Relaxed surfaces of AgGaSi2P4 (I-4)

Miller indices refer to the conventional cell with roughly a = 5.4 Å, c = 10.5 Å. A slab's termination, or an adsorbate's site, needn't be the most stable one. Unless it was free, the lattice is the bulk crystal's, which may come from another functional.

A (110) slab (3 Ag, 3 Ga, 12 P and 6 Si atoms), relaxed in r2SCAN+rVV10 with the first 8 atoms held:
24
Lattice="6.5202 0 0 -2.0107 6.2024 0 0 0 24.1655" pbc="T T F"
P -0.977 5.363 11.034
Ga 3.26 0 11.144
Si -1.005 3.101 11.144
P 3.372 2.376 11.253
P 0.116 2.421 12.99
Ag 0 0 13.061
Si 2.255 3.101 13.061
P 2.242 5.346 13.131
P 3.379 2.225 6.633
P -0.993 5.616 7.291
Si 3.004 0.444 7.848
Ga 5.125 3.25 7.758
Ag 2.464 2.883 8.95
P 2.343 5.425 9.164
Si 4.475 6.201 9.206
P 0.037 2.263 9.321
P 3.321 2.242 14.827
Ga -0.976 3.063 15.041
Si 1.267 6.19 15.007
P -0.873 5.441 15.126
Si 6.216 0.341 16.361
Ag 2.009 3.286 16.556
P 2.266 5.685 16.913
P -0.16 2.343 17.115

A (102) slab (6 Ag, 6 Ga, 24 P and 12 Si atoms), relaxed in r2SCAN+rVV10 with the first 16 atoms held:
48
Lattice="5.4224 0 0 0 15.128 0 0 0 24.0288" pbc="T T F"
P 1.328 3.724 10.981
P 1.483 7.418 11.034
Ag 2.711 1.733 11.061
Si 2.711 5.515 11.061
Si 2.711 9.297 11.061
Ga 2.711 13.079 11.061
P 1.228 14.943 11.072
P 1.383 11.105 11.158
P 4.039 9.344 12.871
P 4.194 13.038 12.924
P 4.094 1.597 13.048
Ga 0 3.572 12.951
P 3.94 5.435 12.962
Ag 0 7.354 12.951
Si 0 11.136 12.951
Si 0 14.918 12.951
P 1.627 11.303 6.653
P 1.017 7.812 7.014
P 1.132 3.614 7.151
P 1.22 14.907 7.33
Ag 2.27 5.775 7.571
Si 2.186 9.465 7.77
Si 2.316 13.028 7.789
Ga 2.346 1.822 7.899
Ag 0.343 11.262 8.879
Si 0.079 3.716 9.08
Ga 0.007 7.423 9.087
P 4.079 13.098 9.141
P 4.255 1.793 9.179
P 4.065 5.485 9.211
P 3.968 9.423 9.193
Si 5.375 14.992 9.192
Ga 2.656 9.278 14.808
P 1.253 11.186 14.802
P 1.4 14.884 14.753
Si 2.754 1.631 14.933
P 1.45 3.501 14.864
Si 2.755 5.327 14.882
P 1.512 7.238 14.877
Ag 3.047 12.936 15.139
Si 5.038 7.353 15.903
Si 4.973 11.216 16.234
Ga 4.999 14.812 16.32
Ag 5.027 3.381 16.44
P 3.985 5.614 16.701
P 4.059 9.226 16.722
P 3.631 1.431 16.938
P 4.28 12.867 17.409

A (103) slab (8 Ag, 8 Ga, 32 P and 16 Si atoms), relaxed in r2SCAN+rVV10 with the first 22 atoms held:
64
Lattice="10.0657 0 0 2.9211 10.444 0 0 0 26.1998" pbc="T T F"
P 4.111 0.39 11.261
P 5.572 5.612 11.261
Ag 6.987 3.676 11.625
Ag 8.447 8.898 11.625
P 9.254 4.478 11.934
P 10.715 9.7 11.934
Si 10.559 2.677 12.362
Si 12.019 7.899 12.362
P 2.626 3.356 12.707
P 4.087 8.578 12.707
Si 4.065 1.678 13.1
Si 5.526 6.9 13.1
P 6.113 2.485 13.548
P 7.573 7.707 13.548
Ga 7.638 0.679 13.837
Ga 9.098 5.901 13.837
P 9.795 1.615 14.211
P 11.256 6.837 14.211
Ag 2.605 4.902 14.575
Ag 4.065 10.124 14.575
P 3.412 0.482 14.884
P 4.872 5.704 14.884
P 4.805 0.245 7.666
Si 2.601 0.092 7.905
P 5.707 4.892 7.929
P 11.299 9.753 8.132
P 9.935 4.323 8.187
Ag 1.451 2.304 8.515
Ga 7.716 3.792 8.574
Ga 9.151 9.075 8.596
P 3.986 3.619 8.819
Ag 2.674 7.994 8.935
P 5.011 8.558 8.893
Si 4.901 1.607 9.446
Si 6.215 6.645 9.385
P 8.39 7.207 9.734
P 7.038 2.031 9.883
Si 9.919 5.528 10.039
Si 8.492 0.343 10.066
P 0.459 1.28 10.561
P 1.87 6.443 10.575
Ga 3.431 4.686 10.864
Ga 4.858 9.912 10.888
Si 6.141 3.917 15.313
Si 7.68 9.118 15.287
P 8.261 4.609 15.711
P 9.8 9.838 15.725
Si 9.555 2.819 16.081
Si 11.218 8.07 16.102
P 1.625 3.477 16.352
P 3.296 8.698 16.47
Ga 3.374 1.965 16.737
Ga 4.955 7.004 16.839
P 7 8.147 17.222
P 5.245 3.293 17.32
Si 2.246 5.284 17.339
Ag 8.675 6.371 17.314
Si 0.604 0.178 17.44
Ag 6.483 0.854 17.7
P 9 1.562 17.82
P 10.946 6.892 17.986
P 4.299 5.144 18.253
Si 7.29 10.07 18.393
P 2.449 0.751 18.59

A (101) slab (3 Ag, 3 Ga, 12 P and 6 Si atoms), relaxed in r2SCAN+rVV10 with the first 8 atoms held:
24
Lattice="5.4224 0 0 -2.7112 5.9298 0 0 0 28.1567" pbc="T T F"
Ag 2.711 3.451 12.022
P 1.228 1.635 12.644
Ga 0 5.796 13.228
P -1.328 3.955 13.949
Si 0 2.211 14.434
P 4.194 0.421 15.007
Si 2.711 4.556 15.639
P 1.328 2.832 16.134
P 0.989 3.943 7.633
Ag 2.543 5.706 7.655
Ga 2.444 2.662 8.919
P 1.444 0.568 9.154
Si 0.109 4.721 9.53
P -1.125 2.956 10.23
Si 0 1.083 10.848
P 1.32 5.323 11.315
Ag 2.766 1.007 16.944
P -1.498 5.086 17.429
Ga 0.041 3.424 18.074
P 4.333 1.47 18.783
Si 2.808 5.529 19.338
Si 2.384 1.785 19.684
P 1.414 3.825 19.941
P 1.609 0.115 20.824

A (121) slab (5 Ag, 5 Ga, 20 P and 10 Si atoms), relaxed in r2SCAN+rVV10 with the first 14 atoms held:
40
Lattice="6.5202 0 0 0.2441 10.0627 0 0 0 25.8196" pbc="T T F"
Ag 4.509 8.656 10.939
P 5.403 2.82 11.152
Si 3.26 2.191 11.53
P 4.394 6.445 11.927
Si 2.255 5.789 12.12
P 3.231 0.142 12.493
Ga 1.249 9.387 12.711
P 2.267 3.687 12.91
Ag 6.52 2.922 13.302
P 1.137 7.148 13.516
Si 5.515 6.52 13.893
P 6.404 0.71 14.29
Si 4.265 0.055 14.484
P 5.486 4.47 14.856
P 6.412 8.577 7.419
P 5.654 0.715 7.7
P 4.927 5.128 7.965
Si 4.761 7.246 8.148
Ga 3.581 0.577 8.731
P 3.112 8.511 8.702
Ag 2.703 4.537 8.772
Si 1.041 7.975 9.326
P 2.165 2.222 9.518
Si 6.538 1.389 9.737
P 1.156 5.857 10.103
Ga 5.438 5.043 10.302
P 0.233 9.475 10.713
Ga 3.293 3.626 15.067
P 4.485 8.009 15.249
P 3.051 1.385 15.818
Ag 2.145 7.366 15.86
Si 0.884 0.832 16.343
P 2.186 4.97 16.582
Si 6.535 4.408 16.885
Ga 6.074 7.806 17.04
Ag 4.594 1.63 17.572
P 1.326 9.07 17.591
P 0.29 2.398 17.849
P 5.492 5.88 18.245
Si 3.169 6.094 18.246

A (211) slab (5 Ag, 5 Ga, 20 P and 10 Si atoms), relaxed in r2SCAN+rVV10 with the first 15 atoms held:
40
Lattice="6.5202 0 0 -0.2441 10.0627 0 0 0 25.9502" pbc="T T F"
P 5.383 2.849 10.92
Si 6.276 8.602 11.336
P 4.137 9.204 11.66
Ga 5.271 5.004 11.927
P 3.045 5.738 12.347
Ag 4.265 1.406 12.517
P 1.998 2.225 12.779
Si 3.016 7.871 13.108
P 0.873 8.583 13.283
Si 2.011 4.274 13.699
P 6.392 4.875 14.024
Ga 1.005 0.676 14.29
P 5.3 1.41 14.711
Ag 6.276 7.141 14.881
P 4.009 7.96 15.142
P 4.915 4.43 7.563
P 3.903 0.966 7.789
Ga 0.312 3.093 7.961
P 3.097 7.467 8.099
Ag 6.213 0.526 8.163
Si 4.691 6.27 8.871
Si 4.125 2.811 8.967
P 2.06 3.568 9.484
Ga 3.179 9.389 9.471
Ag 2.251 6.019 9.985
P 0.891 10.044 9.99
P 6.326 6.542 10.405
Si 0.992 2.11 10.814
Si 5.305 3.547 15.546
P 3.145 4.264 15.693
Si 4.016 9.95 16.093
P 2.082 0.435 16.409
Ga 3.151 6.468 16.715
Si 0.601 8.604 16.884
Ag 1.655 2.776 16.965
Si 6.34 6.119 17.284
P 6.103 3.921 17.568
P 5.229 9.306 17.968
P 1.55 7.122 18.315
P 4.709 7.172 18.419
